Relaxed surfaces of HgBe4Te5 (P-4m2)

Miller indices refer to the conventional cell with roughly a = 4.1 Å, c = 29.7 Å. A slab's termination, or an adsorbate's site, needn't be the most stable one. Unless it was free, the lattice is the bulk crystal's, which may come from another functional.

A (001) slab (16 Be, 4 Hg and 20 Te atoms), relaxed in r2SCAN+rVV10 with the first 30 atoms held:
40
Lattice="5.7598 0 0 0 5.7598 0 0 0 43.929" pbc="T T F"
Te 2.88 0 12.8
Te 0 2.88 12.8
Be 4.32 1.44 14.147
Be 1.44 4.32 14.147
Te 0 0 15.541
Te 2.88 2.88 15.541
Be 1.44 1.44 16.927
Be 4.32 4.32 16.927
Te 2.88 0 18.311
Te 0 2.88 18.311
Be 4.32 1.44 19.695
Be 1.44 4.32 19.695
Te 0 0 21.08
Te 2.88 2.88 21.08
Be 1.44 1.44 22.464
Be 4.32 4.32 22.464
Te 2.88 0 23.849
Te 0 2.88 23.849
Be 4.32 1.44 25.233
Be 1.44 4.32 25.233
Te 0 0 26.618
Te 2.88 2.88 26.618
Be 1.44 1.44 28.002
Be 4.32 4.32 28.002
Te 2.88 0 29.386
Te 0 2.88 29.386
Be 4.32 1.44 30.771
Be 1.44 4.32 30.771
Te 0 0 32.156
Te 2.88 2.88 32.156
Hg 4.32 1.44 7.606
Te 2.432 3.328 9.044
Te 0.448 5.312 9.044
Hg 1.44 1.44 10.891
Hg 4.32 4.32 10.891
Be 1.44 1.44 33.561
Be 4.32 4.32 33.561
Te 3.175 0.295 34.978
Te 5.464 2.584 34.978
Hg 1.44 4.32 35.694

A (001) slab (8 Be, 2 Hg and 10 Te atoms), relaxed in r2SCAN+rVV10 with the first 14 atoms held:
20
Lattice="4.0728 0 0 0 4.0728 0 0 0 42.0447" pbc="T T F"
Be 2.036 0 12.263
Te 0 0 13.657
Be 0 2.036 15.043
Te 2.036 2.036 16.427
Be 2.036 0 17.811
Te 0 0 19.195
Be 0 2.036 20.58
Te 2.036 2.036 21.964
Be 2.036 0 23.349
Te 0 0 24.734
Be 0 2.036 26.118
Te 2.036 2.036 27.502
Be 2.036 0 28.886
Te 0 0 30.272
Te 0 0 7.076
Hg 0 2.036 8.961
Te 2.036 2.036 10.909
Be 0 2.036 31.706
Te 2.036 2.036 33.059
Hg 2.036 0 35.639

A (001) slab (8 Be, 2 Hg and 10 Te atoms), relaxed in r2SCAN+rVV10 with the first 14 atoms held:
20
Lattice="4.0728 0 0 0 4.0728 0 0 0 42.0447" pbc="T T F"
Be 2.036 0 12.263
Te 0 0 13.657
Be 0 2.036 15.043
Te 2.036 2.036 16.427
Be 2.036 0 17.811
Te 0 0 19.195
Be 0 2.036 20.58
Te 2.036 2.036 21.964
Be 2.036 0 23.349
Te 0 0 24.734
Be 0 2.036 26.118
Te 2.036 2.036 27.502
Be 2.036 0 28.886
Te 0 0 30.272
Te 0 0 7.082
Hg 0 2.036 8.946
Te 2.036 2.036 10.909
Be 0 2.036 31.702
Te 2.036 2.036 33.035
Hg 2.036 0 36.085

A (100) slab (24 Be, 6 Hg and 30 Te atoms), relaxed in r2SCAN+rVV10 with the first 20 atoms held:
60
Lattice="4.0728 0 0 0 29.669 0 0 0 24.442" pbc="T T F"
Te 2.036 3.786 11.203
Be 0 5.133 11.203
Te 2.036 9.297 11.203
Be 0 10.681 11.203
Te 2.036 14.834 11.203
Be 0 16.219 11.203
Te 2.036 20.372 11.203
Be 0 21.756 11.203
Te 2.036 25.883 11.203
Hg 0 27.785 11.203
Te 0 0 13.239
Hg 2.036 1.884 13.239
Te 0 6.527 13.239
Be 2.036 7.913 13.239
Te 0 12.065 13.239
Be 2.036 13.45 13.239
Te 0 17.604 13.239
Be 2.036 18.988 13.239
Te 0 23.142 13.239
Be 2.036 24.536 13.239
Te 2.036 3.85 6.675
Te 2.036 25.754 6.986
Te 2.036 9.199 7.061
Te 2.036 14.749 7.057
Te 2.036 20.301 7.064
Be 0 4.815 7.501
Hg 0 27.475 7.633
Be 0 10.289 7.671
Be 0 15.839 7.667
Be 0 21.393 7.679
Hg 2.036 2.085 8.867
Te 0 0.111 9.068
Be 2.036 7.911 9.149
Be 2.036 19.015 9.148
Be 2.036 24.594 9.102
Te 0 6.514 9.19
Te 0 12.091 9.214
Be 2.036 13.472 9.15
Te 0 17.634 9.215
Te 0 23.191 9.22
Te 2.036 9.332 15.221
Te 2.036 14.864 15.226
Te 2.036 20.416 15.231
Te 2.036 26.057 15.191
Be 0 5.127 15.347
Be 0 10.709 15.29
Be 0 16.244 15.291
Be 0 21.801 15.304
Te 2.036 3.723 15.405
Hg 0 28.025 15.582
Be 2.036 24.258 16.725
Be 2.036 7.553 16.781
Be 2.036 13.071 16.777
Be 2.036 18.617 16.774
Hg 2.036 1.491 16.987
Te 0 23.148 17.343
Te 0 6.472 17.403
Te 0 11.981 17.387
Te 0 17.524 17.382
Te 0 29.543 17.9

A (1 1 10) slab (40 Be, 10 Hg and 50 Te atoms), relaxed in r2SCAN+rVV10 with the first 32 atoms held:
100
Lattice="5.7598 0 0 0 41.3476 0 0 0 23.6665" pbc="T T F"
Hg 1.44 21.638 10.046
Te 2.88 31.972 10.043
Be 1.44 29.975 10.112
Be 1.44 25.975 10.242
Te 2.88 27.978 10.18
Te 2.88 24.005 10.337
Te 0 12.555 11.263
Te 0 8.582 11.42
Be 4.32 10.585 11.358
Be 4.32 6.585 11.488
Be 4.32 2.593 11.627
Te 0 4.589 11.557
Hg 4.32 14.922 11.554
Te 0 0.596 11.695
Te 0 17.277 11.833
Te 0 37.951 11.833
Be 4.32 39.947 11.764
Be 4.32 35.955 11.902
Be 4.32 31.962 12.04
Te 0 33.958 11.971
Hg 4.32 19.632 12.112
Te 0 29.966 12.109
Te 0 25.972 12.246
Be 4.32 27.97 12.178
Be 4.32 23.969 12.309
Te 0 22 12.404
Te 2.88 10.549 13.329
Be 1.44 8.579 13.424
Te 2.88 6.576 13.487
Te 2.88 2.583 13.624
Be 1.44 4.579 13.555
Hg 1.44 12.916 13.621
Te 5.519 16.736 6.87
Te 5.745 12.658 7.235
Te 0.055 8.567 7.341
Te 0.373 21.684 7.3
Te 0.068 4.53 7.469
Te 0.075 0.523 7.607
Hg 4.826 19.326 7.737
Te 0.079 37.882 7.741
Be 4.572 14.71 7.77
Be 4.681 10.606 7.875
Te 0.094 33.918 7.869
Be 4.7 6.56 8.012
Te 0.357 26.175 8.044
Te 0.115 29.97 8.03
Be 4.703 2.543 8.152
Be 4.704 39.893 8.289
Hg 4.793 23.781 8.374
Be 4.705 35.914 8.426
Be 4.727 31.958 8.557
Be 4.752 27.992 8.685
Be 1.402 12.626 9.243
Te 2.726 14.676 9.245
Hg 1.195 17.062 9.236
Be 1.415 8.578 9.386
Te 2.829 10.604 9.368
Be 1.414 4.562 9.524
Te 2.848 6.573 9.505
Te 2.851 2.566 9.646
Be 1.418 0.562 9.665
Te 2.858 19.301 9.715
Be 1.418 37.921 9.801
Te 2.853 39.917 9.783
Be 1.42 33.942 9.938
Te 2.856 35.934 9.923
Be 1.42 0.613 13.728
Te 2.856 39.968 13.744
Te 2.853 35.985 13.883
Be 1.418 37.981 13.865
Te 2.858 15.253 13.951
Te 2.851 31.988 14.02
Be 1.418 33.993 14.002
Be 1.414 29.993 14.143
Te 2.848 27.981 14.161
Te 2.829 23.95 14.299
Be 1.415 25.977 14.281
Hg 1.195 17.492 14.431
Te 2.726 19.879 14.421
Be 1.402 21.929 14.423
Be 4.752 6.562 14.981
Be 4.727 2.596 15.109
Be 4.705 39.988 15.24
Hg 4.793 10.773 15.292
Be 4.704 36.009 15.377
Be 4.703 32.011 15.514
Te 0.115 4.584 15.636
Te 0.357 8.38 15.622
Be 4.7 27.994 15.654
Te 0.094 0.636 15.797
Be 4.681 23.949 15.791
Hg 4.826 15.229 15.93
Be 4.572 19.845 15.897
Te 0.079 38.02 15.925
Te 0.075 34.032 16.059
Te 0.068 30.024 16.197
Te 0.055 25.988 16.325
Te 0.373 12.871 16.366
Te 5.745 21.896 16.432
Te 5.519 17.818 16.797

A (201) slab (48 Be, 12 Hg and 60 Te atoms), relaxed in r2SCAN+rVV10 with the first 44 atoms held:
120
Lattice="4.0728 0 0 0 59.4775 0 0 0 26.3195" pbc="T T F"
Te 0 29.32 10.934
Hg 2.036 31.2 11.063
Te 2.036 3.358 11.193
Be 0 4.703 11.285
Te 0 35.832 11.381
Be 2.036 37.215 11.476
Te 2.036 8.857 11.571
Be 0 10.237 11.665
Te 0 41.357 11.76
Te 2.036 14.381 11.95
Be 2.036 42.739 11.855
Be 0 15.763 12.045
Te 0 46.883 12.139
Be 2.036 48.264 12.234
Te 2.036 19.906 12.329
Be 0 21.287 12.424
Te 0 52.408 12.519
Be 2.036 53.799 12.614
Te 2.036 25.404 12.706
Hg 0 27.301 12.837
Te 0 58.92 12.966
Hg 2.036 1.322 13.095
Te 2.036 32.958 13.225
Be 0 34.302 13.317
Te 0 5.954 13.413
Be 2.036 7.336 13.507
Te 2.036 38.456 13.602
Be 0 39.837 13.697
Te 0 11.479 13.792
Be 2.036 12.861 13.887
Te 2.036 43.981 13.981
Be 0 45.362 14.076
Te 0 17.004 14.171
Be 2.036 18.386 14.266
Te 2.036 49.505 14.361
Be 0 50.886 14.455
Te 0 22.53 14.55
Be 2.036 23.92 14.646
Te 2.036 55.003 14.738
Hg 0 56.9 14.868
Te 0 29.042 14.997
Hg 2.036 30.921 15.126
Te 2.036 3.08 15.256
Be 0 4.424 15.349
Te 2.036 3.688 6.751
Te 0 35.937 7.312
Te 2.036 9.032 7.434
Be 0 4.582 7.6
Te 0 41.545 7.62
Te 2.036 14.577 7.805
Be 2.036 36.968 7.973
Te 0 47.085 7.999
Be 0 10.076 8.115
Te 2.036 20.117 8.189
Be 2.036 42.588 8.302
Te 0 59.296 8.326
Be 0 15.623 8.489
Te 2.036 25.533 8.465
Te 0 52.738 8.454
Be 2.036 48.135 8.682
Hg 2.036 1.69 8.827
Be 0 21.164 8.88
Te 2.036 33.036 8.977
Be 2.036 53.805 9.163
Hg 0 27.182 9.259
Be 0 34.376 9.269
Te 0 6.21 9.38
Be 2.036 7.598 9.427
Te 2.036 38.739 9.585
Be 0 40.114 9.615
Te 0 11.777 9.777
Be 2.036 13.159 9.806
Te 2.036 44.282 9.969
Be 0 45.662 9.995
Te 0 17.309 10.158
Be 2.036 18.692 10.182
Te 2.036 49.828 10.343
Be 0 51.219 10.358
Hg 0 57.508 10.365
Te 0 22.851 10.547
Be 2.036 24.256 10.516
Te 2.036 55.509 10.806
Te 0 35.535 15.447
Te 2.036 8.613 15.589
Be 2.036 36.966 15.572
Be 0 9.988 15.748
Te 0 41.115 15.781
Be 2.036 42.491 15.94
Te 2.036 14.136 15.968
Be 0 15.508 16.127
Te 0 46.637 16.158
Be 2.036 48.01 16.316
Te 2.036 19.668 16.353
Be 0 21.044 16.511
Te 0 52.149 16.522
Te 2.036 25.267 16.712
Be 2.036 53.522 16.71
Hg 2.036 0.868 16.799
Be 0 33.709 16.943
Be 2.036 6.72 17.007
Hg 0 27.181 17.156
Be 0 39.227 17.203
Te 0 58.547 17.341
Be 2.036 12.243 17.393
Te 0 5.58 17.532
Be 0 44.746 17.585
Te 2.036 32.784 17.748
Te 2.036 38.088 17.748
Be 2.036 17.769 17.771
Te 0 11.112 17.93
Be 0 50.259 17.955
Be 2.036 23.37 18.128
Te 2.036 43.615 18.123
Te 0 16.638 18.307
Te 2.036 49.135 18.502
Hg 0 56.087 18.497
Te 0 22.226 18.663
Hg 2.036 30.194 18.701
Te 2.036 54.361 18.996
Te 0 28.584 19.564
